Relaxed surfaces of Tc2Ti15Pb2Ca13O48 (P1)

Miller indices refer to the conventional cell with roughly a = 10.8 Å, b = 11.0 Å, c = 9.4 Å, alpha = 90.0°, beta = 125.2°, gamma = 90.0°. A slab's termination, or an adsorbate's site, needn't be the most stable one. Unless it was free, the lattice is the bulk crystal's, which may come from another functional.

A (001) slab (26 Ca, 96 O, 4 Pb, 4 Tc and 30 Ti atoms, net moment 4 μB), relaxed in r2SCAN with the first 74 atoms held:
160
Lattice="10.8121 0 0 0.0026 10.948 0 0 0 28.7619" pbc="T T F"
O 1.588 6.655 11.345
O 6.967 1.178 11.359
Ti 2.655 2.686 11.599
Ti 8.148 2.716 11.631
Ti 5.383 5.426 11.63
Tc 10.807 5.439 11.629
Ti 2.758 8.184 11.62
Ti 8.07 8.172 11.635
Ti 5.398 10.894 11.629
Ti 10.804 10.893 11.629
O 4.191 1.534 11.883
O 9.712 1.627 11.927
O 9.19 4.347 11.916
O 3.82 4.364 11.901
O 9.601 7.028 11.879
O 4.286 7.085 11.884
O 3.85 9.803 11.936
O 9.22 9.851 11.891
Tc 10.777 2.858 13.541
Ca 2.736 0.187 13.555
Ca 8.138 0.195 13.553
O 7.813 2.643 13.562
O 2.246 2.658 13.562
Pb 5.382 2.833 13.551
O 0.41 5.322 13.586
O 5.793 5.505 13.558
Ca 2.752 5.67 13.557
Ca 8.123 5.663 13.573
O 2.443 8.122 13.554
O 7.706 8.133 13.556
Pb 0.009 8.337 13.58
Ca 5.349 8.373 13.559
O 0.408 10.916 13.555
O 5.799 10.858 13.556
O 4.187 1.544 15.241
O 9.717 1.639 15.176
O 3.812 4.362 15.206
O 9.219 4.366 15.229
O 4.276 7.083 15.222
O 3.852 9.808 15.177
O 9.222 9.858 15.216
O 9.607 7.024 15.253
Ti 2.673 2.681 15.505
Ti 8.135 2.698 15.487
Ti 5.379 5.426 15.48
Ti 10.799 5.37 15.502
Ti 2.737 8.159 15.511
Ti 8.099 8.153 15.498
Ti 5.39 10.867 15.49
Ti 10.8 10.906 15.489
O 1.547 1.19 15.822
O 6.972 1.188 15.759
O 6.57 3.94 15.797
O 1.555 6.668 15.756
O 6.956 6.673 15.805
O 1.159 9.417 15.803
O 6.524 9.381 15.793
O 1.144 3.923 15.873
O 4.999 0.111 17.386
O 10.404 0.115 17.391
Ca 0.049 2.482 17.418
Ca 5.447 2.476 17.358
O 3.124 2.843 17.396
O 8.538 2.833 17.385
Ca 2.643 5.242 17.394
Ca 8.078 5.236 17.372
O 4.981 5.587 17.363
O 10.413 5.584 17.395
Ca 0.045 7.955 17.374
Ca 5.45 7.973 17.391
O 3.118 8.344 17.387
O 8.526 8.349 17.387
Ca 2.662 10.723 17.395
Ca 8.068 10.722 17.382
O 9.631 1.57 7.549
O 4.233 1.565 7.566
O 3.896 4.304 7.553
O 9.296 4.298 7.569
O 4.225 7.041 7.563
O 9.629 7.045 7.562
O 3.898 9.78 7.562
O 9.303 9.777 7.565
Ti 2.821 2.637 7.904
Ti 8.215 2.632 7.911
Ti 5.31 5.371 7.909
Ti 10.709 5.373 7.901
Ti 2.816 8.114 7.907
Ti 8.212 8.113 7.916
Ti 5.315 10.843 7.91
Ti 10.707 10.851 7.908
O 1.502 1.323 8.075
O 6.904 1.31 8.089
O 6.622 4.047 8.089
O 1.217 4.062 8.072
O 1.498 6.8 8.089
O 6.901 6.785 8.083
O 1.218 9.536 8.084
O 6.626 9.523 8.078
Ca 0.094 2.529 9.552
Ca 5.508 2.537 9.585
Ca 2.619 5.276 9.578
Ca 8.007 5.282 9.593
Ca 0.09 8.034 9.557
Ca 5.504 8.002 9.581
Ca 2.618 10.762 9.576
Ca 8.019 10.75 9.606
O 4.992 0.088 9.717
O 10.373 0.112 9.711
O 3.153 2.836 9.707
O 8.548 2.812 9.718
O 4.977 5.568 9.709
O 10.37 5.583 9.697
O 3.148 8.314 9.712
O 8.537 8.322 9.714
O 1.165 3.894 11.225
O 1.555 1.185 11.268
O 6.561 3.941 11.283
O 6.951 6.676 11.284
O 1.16 9.419 11.272
O 6.53 9.38 11.301
O 6.627 3.903 18.771
O 1.615 1.104 19.012
O 7.023 1.089 18.978
O 1.137 3.865 18.989
O 1.603 6.594 19.044
O 7.023 6.634 18.986
O 1.068 9.329 19.003
O 6.522 9.343 18.977
Ti 2.591 2.74 19.341
Ti 8.098 2.769 19.255
Tc 5.404 5.472 19.307
Ti 10.804 5.515 19.341
Ti 8.071 8.242 19.282
Ti 5.406 10.94 19.336
Ti 2.734 8.3 19.375
Ti 10.781 10.947 19.371
O 3.737 9.951 19.525
O 9.22 4.342 19.621
O 9.704 7.071 19.592
O 9.182 9.852 19.618
O 4.441 1.722 19.749
O 9.684 1.655 19.709
O 4.307 7.154 19.676
O 3.755 4.304 19.782
Tc 5.424 3.354 20.666
Ca 2.591 0.25 21.048
Ca 7.977 0.36 20.981
Ca 8.013 5.731 20.958
Ca 2.639 5.861 21.037
Ca 0.054 8.477 20.972
O 7.29 2.685 21.07
O 2.165 2.532 21.192
O 0.422 5.348 21.207
O 7.761 8.035 21.209
O 2.276 8.166 21.182
O 5.827 10.649 21.172
O 0.373 10.763 21.183
O 5.814 5.23 21.305
Pb 0.018 3.038 21.44
Pb 5.556 8.415 21.474

A (001) slab (26 Ca, 96 O, 4 Pb, 4 Tc and 30 Ti atoms, net moment 1.9 μB), relaxed in r2SCAN with the first 64 atoms held:
160
Lattice="10.8121 0 0 0.0026 10.948 0 0 0 30.383" pbc="T T F"
O 1.554 1.174 12.929
O 1.161 3.887 12.883
O 6.957 6.668 12.94
O 1.159 9.407 12.939
O 6.967 1.178 12.994
O 6.56 3.932 12.955
O 1.588 6.655 12.979
O 6.525 9.371 12.955
Ti 2.655 2.686 13.233
Ti 8.148 2.716 13.265
Ti 5.383 5.426 13.264
Tc 10.807 5.439 13.263
Ti 2.758 8.184 13.255
Ti 8.07 8.172 13.269
Ti 5.398 10.894 13.263
Ti 10.804 10.893 13.263
O 4.191 1.534 13.518
O 3.82 4.364 13.535
O 9.601 7.028 13.514
O 4.286 7.085 13.519
O 9.22 9.851 13.526
O 9.712 1.627 13.562
O 9.19 4.347 13.551
O 3.85 9.803 13.571
Ca 2.736 0.187 15.189
Ca 8.138 0.195 15.187
O 7.813 2.643 15.196
O 2.246 2.658 15.196
Pb 5.382 2.833 15.186
Tc 10.777 2.858 15.176
O 0.41 5.322 15.221
O 5.793 5.505 15.193
Ca 2.752 5.67 15.192
Ca 8.123 5.663 15.207
O 2.443 8.122 15.188
O 7.706 8.133 15.19
Pb 0.009 8.337 15.214
Ca 5.349 8.373 15.194
O 0.408 10.916 15.189
O 5.799 10.858 15.191
O 9.717 1.639 16.81
O 3.812 4.362 16.841
O 3.852 9.808 16.811
O 4.187 1.544 16.875
O 9.219 4.366 16.863
O 9.607 7.024 16.888
O 4.276 7.083 16.856
O 9.222 9.858 16.85
Ti 2.673 2.681 17.14
Ti 8.135 2.698 17.122
Ti 5.379 5.426 17.115
Ti 10.799 5.37 17.136
Ti 2.737 8.159 17.146
Ti 8.099 8.153 17.132
Ti 5.39 10.867 17.125
Ti 10.8 10.906 17.124
O 6.972 1.188 17.394
O 6.57 3.94 17.431
O 1.555 6.668 17.391
O 6.956 6.673 17.439
O 1.159 9.417 17.437
O 6.524 9.381 17.428
O 1.547 1.19 17.456
O 1.144 3.923 17.507
Pb 5.429 8.442 7.231
O 5.932 5.207 7.541
O 7.604 8.047 7.547
O 5.85 10.652 7.546
O 7.378 2.702 7.701
Ca 7.969 0.236 7.801
Ca 8.067 5.713 7.793
Tc 5.511 3.392 8.268
O 3.791 4.228 8.94
O 9.671 1.481 8.959
O 4.289 7.184 9.043
O 4.428 1.75 9.05
O 9.325 4.309 9.099
O 9.678 6.935 9.052
O 9.326 9.811 9.067
O 3.813 9.806 9.176
Ti 8.125 8.242 9.347
Ti 5.309 10.917 9.291
Ti 8.269 2.648 9.359
Ti 5.335 5.572 9.37
Ti 2.693 2.733 9.59
Ti 10.766 5.486 9.576
Ti 2.74 8.195 9.602
Ti 10.794 10.889 9.589
O 1.534 1.244 9.707
O 6.981 6.601 9.737
O 6.627 9.377 9.749
O 7.035 1.103 9.756
O 6.523 3.877 9.846
O 1.259 3.981 9.773
O 1.539 6.742 9.758
O 1.209 9.467 9.773
O 5.015 0.097 11.346
O 10.342 0.132 11.317
Ca 0.028 2.545 11.33
O 3.195 2.832 11.319
O 8.543 2.838 11.321
O 4.954 5.617 11.317
O 10.359 5.583 11.316
Ca 0.002 8.016 11.344
Ca 5.558 7.973 11.316
O 3.18 8.304 11.338
O 8.529 8.316 11.326
Ca 2.724 10.755 11.346
Ca 5.574 2.39 11.395
Ca 7.995 5.237 11.384
Ca 2.667 5.286 11.381
Ca 7.95 10.671 11.372
O 4.937 0.113 19.018
O 10.416 0.118 19.016
O 8.621 2.799 19.01
Ca 8.144 5.291 19.022
O 4.911 5.562 19.023
O 10.442 5.567 19.044
O 3.116 8.328 19.009
O 8.601 8.358 19.003
Ca 8.139 10.782 19.022
Ca 0.199 2.451 19.147
Ca 5.375 2.565 19.051
O 3.078 2.853 19.051
Ca 2.51 5.216 19.082
Ca 0.191 7.931 19.072
Ca 5.391 8.013 19.066
Ca 2.521 10.684 19.066
O 6.666 3.942 20.541
O 6.922 1.247 20.599
O 6.933 6.745 20.553
O 6.63 9.475 20.59
O 1.568 1.125 20.699
Ti 8.137 2.707 20.741
O 1.542 6.646 20.684
Ti 8.153 8.231 20.74
O 1.192 9.36 20.681
O 1.154 3.889 20.81
Tc 5.425 5.468 20.83
Ti 5.386 10.931 20.756
Ti 10.719 0.007 21.134
Ti 2.793 2.706 21.118
Ti 10.671 5.454 21.108
Ti 2.777 8.224 21.098
O 9.602 7.09 21.232
O 4.271 1.466 21.305
O 9.675 1.642 21.269
O 9.229 4.249 21.267
O 3.897 4.302 21.294
O 4.249 6.961 21.278
O 9.262 9.691 21.281
O 3.934 9.812 21.257
Ca 2.601 0.176 22.593
Ca 2.574 5.714 22.559
Ca 0.115 8.383 22.578
O 2.318 8.086 22.846
O 0.417 10.733 22.847
O 2.295 2.543 22.892
O 0.381 5.467 22.872
Pb 0.056 3.002 22.957

A (010) slab (13 Ca, 48 O, 2 Pb, 2 Tc and 15 Ti atoms, net moment 2 μB), relaxed in r2SCAN with the first 32 atoms held:
80
Lattice="9.3793 0 0 -3.1491 8.8367 0 0 0 25.5604" pbc="T T F"
Ca 7.829 1.151 11.117
Ca 1.578 5.559 11.135
O 2.893 0.776 11.296
Ti 1.533 2.18 11.335
Ti -1.521 4.424 11.322
O 6.089 5.312 11.285
Ti 4.69 6.683 11.347
Ti 1.558 8.815 11.316
Pb 4.708 3.308 11.5
O 0.232 3.655 11.506
Ca -1.611 7.685 11.535
O 3.348 8.075 11.511
O 0.387 1.099 12.535
O 0.892 7.357 12.543
O 7.188 2.967 12.58
O 3.511 5.559 12.57
O 5.124 1.059 13.02
O 2.406 2.972 13.014
O -1.152 5.528 12.971
O 5.579 7.394 12.966
Ca -0.024 3.277 13.885
Ca 3.081 7.703 13.885
Ti -0.009 6.605 14.029
O -1.354 8.053 14.021
Ti 9.368 0 14.057
Ti 6.257 2.191 14.069
O 4.918 3.648 14.079
Ti 3.104 4.418 14.056
O 7.585 0.773 14.225
O 1.317 5.194 14.222
Ca 3.142 1.132 14.306
Ca 6.261 5.553 14.298
O 2.181 2.966 7.578
O 5.204 0.713 7.699
O -1.192 5.272 7.742
O 5.286 7.335 7.771
O 7.916 1.163 8.387
Ca 3.005 7.539 8.434
O -1.391 8.085 8.38
Ca 0.001 3.297 8.492
O 4.925 3.4 8.471
Tc 3.045 4.268 8.547
Ti 6.109 1.934 8.56
O 1.378 5.511 8.574
Ti -0.264 6.462 8.622
Ti 6.139 8.611 8.612
Ca 3.064 1.099 8.768
Ca 6.12 5.343 8.805
O 0.764 1.488 9.777
O 7.41 3.425 9.817
O 3.89 5.872 9.811
O 1.12 7.853 9.798
O 5.592 1.344 10.24
O 2.574 3.463 10.274
O -0.81 5.923 10.304
O 5.788 7.922 10.297
O 0.728 1.557 15.175
O 7.472 3.394 15.166
O 3.825 5.968 15.161
O 1.213 7.832 15.18
O -0.747 5.931 15.775
O 5.825 7.918 15.759
O 5.377 1.654 15.876
O 2.886 3.408 15.871
O 6.219 5.502 16.614
Ca 7.748 1.096 16.671
Ti 7.768 4.291 16.7
Ca 1.557 5.457 16.659
Ti 4.566 6.54 16.702
O 2.905 0.79 16.761
Ti 1.37 2.073 16.787
Tc 4.744 3.404 16.847
Ti 1.485 8.611 16.784
O 0.191 3.667 17.026
O 3.381 8.039 17.027
Pb -1.588 7.697 17.348
O 6.644 3.198 17.669
O 3.902 5.123 17.668
O 0.394 1.074 17.822
O 0.866 7.358 17.825

A (01-1) slab (26 Ca, 96 O, 4 Pb, 4 Tc and 30 Ti atoms), relaxed in r2SCAN with the first 58 atoms held:
160
Lattice="10.8121 0 0 -5.4049 13.3661 0 0 0 27.3824" pbc="T T F"
Ti 5.376 2.075 11.407
Ti -0.012 8.743 11.395
Ti 5.394 8.742 11.396
O -3.161 12.074 11.423
O 2.405 12.061 11.432
Ti -0.015 2.042 11.457
Ca 0.042 5.233 11.508
Ca 5.447 5.258 11.512
O 3.81 1.046 11.793
O 9.216 1.063 11.809
O 1.115 7.319 12.016
O 6.561 7.339 11.982
O 3.81 8.04 12.208
O -1.56 8.026 12.273
O 6.567 1.039 12.519
O 1.141 1.069 12.591
Ca -2.671 10.045 12.835
Ca 2.73 10.051 12.829
O -0.402 3.303 12.885
O 4.978 3.287 12.857
Ti 8.16 6.518 12.943
Ti 2.66 6.517 12.961
O 0.389 9.82 12.995
O 5.81 9.866 12.96
Ti -2.734 13.207 13.002
Ti 2.728 13.21 12.978
Ca 2.64 3.023 13.081
Ca 8.075 3.005 13.066
O 4.309 12.164 13.33
O -1.221 12.124 13.438
O 1.547 5.097 13.554
O 6.99 5.108 13.594
O 4.19 5.72 13.818
O -1.124 5.77 13.789
O 1.564 12.13 14.067
O -3.861 12.167 14.117
Ca -0.061 7.785 14.423
O 8.536 1.043 14.455
O 3.121 1.058 14.458
Ti -0.027 4.265 14.532
Tc 5.397 4.275 14.524
Pb 5.411 7.767 14.46
Ca 5.445 0.735 14.637
O -2.967 7.577 14.562
O 2.296 7.587 14.558
Ti -0.02 10.936 14.574
Ti 5.39 10.967 14.551
Ca 0.046 0.775 14.683
O -1.558 9.889 14.924
O 3.812 9.952 14.928
O 6.563 2.785 15.103
O 1.15 2.863 15.135
O 3.779 3.545 15.386
O 9.222 3.55 15.363
O 1.114 9.892 15.675
O 6.561 9.927 15.662
Ca 2.713 5.573 15.988
Ca 8.154 5.57 15.971
O 5.202 0.818 7.123
O 0.425 7.421 7.161
O 5.738 7.361 7.184
O 5.452 11.382 7.155
O 0.984 0.575 7.888
Pb 0.33 2.765 7.875
Ca 5.152 9.331 7.994
Ca 5.262 2.853 8.142
Ca 0.213 9.441 8.068
O -2.13 9.614 8.304
O 7.549 3.024 8.383
O 3.904 5.197 8.448
Ti -0.05 6.377 8.449
O 2.886 9.558 8.42
Ti -0.111 13.085 8.429
O 2.457 2.877 8.49
Ti 5.304 6.349 8.51
Tc 5.353 12.526 8.482
O -1.655 5.527 8.605
O 1.019 11.599 8.667
O 3.512 12.578 8.783
O -1.766 12.448 8.974
O 1.284 5.458 9.33
O 6.648 5.518 9.439
Ti 8.106 4.148 9.6
Ti -2.494 10.752 9.561
Ti 2.653 10.888 9.584
O 5.774 0.965 9.745
O -0.312 7.727 9.73
Ca 2.453 0.913 9.833
Ti 2.769 4.194 9.761
O 4.898 7.694 9.755
Ca 8.167 1.137 9.859
Ca -2.674 7.392 9.902
O -1.003 3.06 9.987
Ca 2.587 7.538 10.017
O 0.215 0.432 10.28
O 4.406 3.312 10.272
O 6.813 9.691 10.358
Tc 5.965 11.676 10.424
O 1.527 9.617 10.596
O 4.346 10.361 10.561
O -1.237 10.13 10.786
O 1.586 3.184 10.963
O 7.063 3.202 10.982
O 3.117 5.581 11.305
O -2.228 5.578 11.361
Pb 0.068 12.147 11.385
Ti 2.622 1.976 16.044
Ti 8.139 2.001 16.008
Ti -2.675 8.707 16.045
Ti 2.703 8.68 16.036
O -0.415 12.171 16.009
O 0.394 5.442 16.124
Ca -2.71 11.945 16.069
Ca 2.65 11.928 16.065
O 4.964 12.188 16.108
O 5.96 5.403 16.254
O 4.142 7.599 16.55
O -1.196 7.681 16.559
O 1.593 0.565 16.663
Tc 5.391 3.488 16.734
O 7.026 0.609 16.782
O 4.386 1.5 16.957
O 9.601 1.375 17.136
O 1.537 7.733 17.183
O 6.92 7.743 17.321
O 7.322 3.285 17.597
Ca 5.352 9.545 17.613
Ca 0.002 9.658 17.626
O -2.275 9.991 17.568
O 3.11 10.005 17.614
O 2.272 3.064 17.719
Ti 0.095 6.517 17.775
Ti -0.016 13.283 17.796
Ti 5.375 13.129 17.89
O 4.318 4.901 18.034
Ti 5.496 6.524 18.003
O -1.565 5.478 18.202
Pb -0.043 2.968 18.344
O 1.039 11.669 18.288
O -4.48 11.523 18.394
O -1.708 12.515 18.581
O 3.755 12.606 18.831
Ti 7.904 4.431 18.935
O 1.509 5.652 18.862
Ca 7.888 1.246 19.039
Ti 2.817 4.314 18.952
O -0.228 7.809 19.047
Ti -2.799 11.036 18.986
Ti 2.614 11.099 19.01
O 0.681 0.901 19.106
O 4.666 7.666 19.053
O 5.702 0.868 19.224
Ca 3.031 1.283 19.205
O 6.739 5.832 19.293
Ca -2.492 7.765 19.258
Ca 2.409 7.894 19.391
O 8.551 3.216 20.006
O -2.777 9.817 20.206
O 3.042 3.275 20.292
O 2.374 9.947 20.268

A (20-1) slab (26 Ca, 96 O, 4 Pb, 4 Tc and 30 Ti atoms, net moment 4 μB), relaxed in r2SCAN with the first 64 atoms held:
160
Lattice="10.948 0 0 -0.0029 15.3313 0 0 0 25.4482" pbc="T T F"
O 2.827 1.918 10.947
O 8.343 1.916 10.96
O 2.836 9.573 10.955
O 8.336 9.581 10.963
Ti 8.179 0.017 11.324
Ca 0.189 5.75 11.347
Ti 2.71 7.672 11.339
Ti 8.152 11.457 11.344
Ca 0.179 13.413 11.343
Ca 5.663 13.411 11.328
Ti 2.681 0.038 11.425
Ca 5.23 1.931 11.408
Ca 10.716 1.92 11.419
Ti 2.692 3.815 11.35
Ti 8.147 3.805 11.388
Ca 5.657 5.73 11.363
Ti 8.166 7.668 11.418
Ca 5.235 9.574 11.437
Ca 10.715 9.573 11.419
Ti 2.673 11.463 11.406
O 8.114 13.415 11.638
O 2.636 5.741 11.673
O 8.126 5.747 11.781
O 2.65 13.406 11.833
O 1.169 0.342 12.526
O 6.65 0.292 12.493
O 1.181 3.543 12.513
O 6.666 3.498 12.531
O 1.171 7.943 12.519
O 6.662 7.996 12.53
O 1.182 11.146 12.532
O 6.66 11.212 12.525
O 9.402 0.332 12.923
O 3.882 0.388 12.919
O 3.933 3.506 12.916
O 3.925 7.982 12.927
O 3.915 11.095 12.935
O 9.409 11.165 12.922
O 9.374 3.509 12.963
O 9.365 7.982 12.962
O 5.498 5.744 13.693
O 10.852 5.746 13.689
O 5.314 13.382 13.67
O 10.908 13.413 13.674
Ca 2.469 1.945 14.038
Ca 7.966 1.912 14.037
Ca 2.474 9.55 14.03
Ca 7.946 9.594 14.035
Tc 5.434 0.008 14.086
Ti 10.888 0.008 14.09
Ti 5.419 3.822 14.107
Ti 10.86 3.812 14.097
Ca 8.366 5.743 14.138
Pb 2.826 5.751 14.104
Ti 5.419 7.672 14.104
Ti 10.887 7.673 14.09
Ti 5.362 11.466 14.093
Ti 10.898 11.479 14.093
Tc 2.85 13.427 14.114
Pb 8.329 13.388 14.072
O 0.105 1.916 14.486
O 5.58 1.939 14.505
O 0.107 9.577 14.486
O 5.576 9.573 14.479
O 3.819 0.192 7.74
O 9.333 3.543 7.738
O 3.501 7.268 7.702
O 9.233 0.159 7.813
O 5.89 5.492 7.804
O 9.33 7.988 7.764
O 3.709 11.425 7.778
O 3.598 4.056 7.9
O 9.196 11.278 7.858
Pb 2.427 13.401 8.1
Pb 8.193 5.769 8.211
O 0.132 5.75 8.325
O 5.72 13.47 8.305
O 10.856 13.39 8.416
Ca 8.16 13.403 8.493
Ca 2.624 1.912 8.677
Ca 7.986 1.929 8.681
O 5.605 2.036 8.677
Ti 10.733 3.849 8.729
Tc 2.686 5.705 8.656
Tc 5.043 6.931 8.704
Ti 10.744 7.678 8.724
Ca 2.784 9.521 8.659
Ca 7.822 9.528 8.69
Ti 5.241 15.253 8.73
O 0.315 1.911 8.821
Ti 5.238 3.895 8.759
O 0.398 9.565 8.813
O 5.548 9.767 8.811
Ti 10.676 11.455 8.772
Ti 5.19 11.557 8.78
Ti 10.689 15.32 8.76
O 1.732 4.168 9.73
O 1.789 7.286 9.698
O 7.167 15.209 9.738
O 7.11 4.093 9.801
O 7.039 7.275 9.772
O 7.158 11.728 9.793
O 1.69 11.811 9.815
O 1.693 15.045 9.8
O 4.479 3.964 10.426
O 9.936 4.019 10.356
O 4.467 7.54 10.415
O 9.947 7.49 10.359
O 9.941 11.644 10.407
O 4.425 11.739 10.419
O 4.466 15.147 10.36
O 9.924 15.157 10.39
O 7.184 4.018 15.134
O 7.183 7.472 15.128
O 1.727 11.742 15.107
O 1.715 15.09 15.105
O 1.642 3.933 15.193
O 1.647 7.566 15.193
O 7.114 11.591 15.199
O 7.124 15.221 15.198
O 4.421 4.016 15.682
O 9.875 4.048 15.668
O 9.883 7.441 15.664
O 4.426 7.485 15.68
O 4.419 11.667 15.713
O 9.901 11.668 15.678
O 9.897 15.16 15.678
O 4.384 15.137 15.758
O 2.917 1.914 16.816
Ca 5.272 1.906 16.78
O 8.424 1.927 16.837
Ca 10.776 1.911 16.764
Ti 2.449 3.844 16.815
Ti 7.937 3.868 16.78
Ti 7.94 7.622 16.772
Ti 2.453 7.654 16.82
O 2.93 9.584 16.824
Ca 5.286 9.591 16.758
O 8.416 9.563 16.823
Ca 10.76 9.572 16.757
Ti 7.934 11.507 16.809
Ti 2.484 11.558 16.766
Ti 2.493 15.257 16.757
Ti 7.938 15.312 16.825
Ca 5.297 5.749 16.975
Ca 10.782 5.747 17.002
Ca 5.311 13.4 17.018
Ca 10.774 13.412 16.958
O 8.406 5.744 17.181
O 2.913 5.753 17.176
O 8.394 13.415 17.171
O 2.954 13.396 17.263
O 0.99 0.038 17.656
O 0.968 3.778 17.741
O 6.443 3.776 17.687
O 0.969 7.722 17.74
O 6.449 7.714 17.682
O 0.978 11.44 17.654
O 6.469 0.061 17.755
O 6.467 11.43 17.754

A (-111) slab (26 Ca, 96 O, 4 Pb, 4 Tc and 30 Ti atoms, net moment 0.6 μB), relaxed in r2SCAN with the first 62 atoms held:
160
Lattice="9.3793 0 0 -3.1459 14.0699 0 0 0 28.7822" pbc="T T F"
O 4.042 6.368 11.89
O -2.141 13.401 11.919
O -0.652 6.72 12.128
O 8.093 0.871 12.24
O 2.411 13.743 12.171
O 1.795 7.956 12.277
Ca 4.727 4.143 12.406
Ca -1.509 11.159 12.403
Ca 3.113 0.576 12.477
Ca 6.23 7.629 12.464
O -0.141 4.105 12.692
O 2.962 11.115 12.714
O 1.147 1.72 13.33
O 6.66 5.26 13.307
O 4.273 8.755 13.32
O 0.408 12.286 13.316
Ti 1.628 3.576 13.406
Ti 3.14 7.052 13.41
Ti 4.722 10.626 13.407
Ti -3.11 14.068 13.398
O 5.764 1.984 13.578
O 1.998 5.552 13.582
O -0.497 9 13.568
O 5.135 12.574 13.649
O 3.381 3.236 14.12
O 6.505 10.251 14.085
Pb 7.857 3.013 14.386
Ca 0.031 6.6 14.396
Pb 1.553 10.019 14.375
Ca 3.15 13.62 14.419
O 4.466 6.316 14.628
O -1.786 13.35 14.626
O 3.772 0.555 14.776
O 6.882 7.58 14.755
O 8.525 0.762 15.084
Ti 6.253 5.7 15.128
O 2.245 7.791 15.083
Ti -1.614 9.212 15.141
Ti -0.017 12.732 15.142
Ti 4.682 2.176 15.16
O 0.957 3.639 15.33
O 4.073 10.676 15.321
O 5.555 3.981 15.599
O -0.696 11.005 15.59
O 8.067 5.234 15.741
Ca 1.599 1.36 15.823
Ca 4.701 8.396 15.815
O 1.796 12.306 15.795
Ca 3.125 4.85 15.908
Ca 6.229 11.889 15.883
O 6.043 1.263 16.228
O -0.245 8.269 16.264
O 6.619 9.505 16.689
O 3.536 2.431 16.755
O 1.199 5.949 16.799
O 4.302 12.998 16.796
Ti 7.856 0.778 16.862
Ti 0.027 4.31 16.869
Ti 1.589 7.802 16.878
Ti 3.128 11.336 16.87
O 5.869 6.341 17.012
O -0.44 13.368 16.996
O 1.855 6.978 7.08
Pb 5.309 8.76 7.215
O -0.954 5.111 7.517
Ca 3.239 5.335 7.737
O 1.538 11.859 7.779
O 3.817 13.242 7.762
O 5.258 6.663 8.177
O -0.92 13.352 8.232
O 4.171 2.264 8.445
O 8.351 2.308 8.436
Ti -0.078 3.948 8.439
O 7.179 9.063 8.429
Ti 3.129 11.491 8.451
O 1.784 3.842 8.614
Ti 1.756 7.876 8.565
O 2.387 9.577 8.638
Ca 1.272 14.007 8.593
Ti 7.766 0.476 8.692
O 4.888 10.478 8.67
Ca 7.752 6.841 8.857
Ca 0.017 10.712 9.003
Ca 6.116 3.318 9.188
O 2.864 6.832 9.556
O 6.382 0.977 9.728
O 0.267 7.87 9.711
Ti 3.127 2.795 9.793
O 4.279 4.57 9.779
Ti -1.509 13.403 9.826
O 5.833 13.765 9.755
Ti 6.318 9.948 9.865
Ti 4.773 6.499 10.025
O -1.936 11.444 9.955
O 1.996 1.299 10.143
O -0.416 4.627 10.114
O 2.83 11.852 10.17
O 5.157 8.336 10.381
O 6.533 5.961 10.61
O 0.294 12.995 10.578
Ca 3.197 9.459 10.995
Ca 0.162 2.31 11.108
Ca 1.502 5.785 11.144
O 4.404 2.13 11.178
O -1.791 9.093 11.208
O 0.689 10.303 11.276
O 6.913 3.331 11.356
O 2.21 3.637 11.596
O 5.362 10.864 11.55
Tc 5.101 12.943 11.568
Tc 6.186 1.476 11.701
Ti 7.813 5.002 11.741
Ti -0.052 8.533 11.677
Ti 1.587 12.117 11.713
O 1.945 9.802 17.037
O 8.24 2.85 17.185
O 0.246 0.549 17.565
O 3.409 7.567 17.579
Ca 4.623 0.211 17.727
Tc 7.384 7.718 17.654
Ca -0.022 11.046 17.705
Ca 6.281 4.035 17.819
O 1.326 3.636 18.089
O 3.841 4.855 18.111
O 4.366 10.575 18.08
O -1.079 5.629 18.34
O -2.431 11.931 18.341
O 2.057 12.052 18.472
Ti 3.16 2.999 18.573
Ti 4.668 6.488 18.672
Tc 6.178 10.103 18.715
O -1.256 9.379 18.818
Ti -1.704 13.651 18.779
O 4.994 2.339 18.855
O 1.147 7.79 18.878
O 5.821 8.102 18.859
O 7.195 0.699 18.952
O 2.436 1.335 18.981
Ca 1.702 5.576 19.316
Ca -0.047 2.253 19.368
Ca 3.136 9.08 19.419
O 5.939 5.503 19.781
Ca 4.753 12.654 19.818
Ti -0.11 8.499 19.935
O 0.014 13.072 19.978
Ti 6.26 1.871 20.072
O 7.313 3.354 20.107
Ti 8.027 5.349 20.122
O 0.453 0.019 20.187
O 3.554 6.744 20.168
Ti 1.451 11.897 20.212
O 3.081 3.569 20.398
O 1.021 10.026 20.36
O 5.544 10.522 20.379
O 0.125 4.525 20.537
O -0.874 7.115 20.813
Ca 3.19 1.096 21.07
O 2.846 12.351 21.082
Pb 4.459 5.009 21.414
O 5.304 1.401 21.467
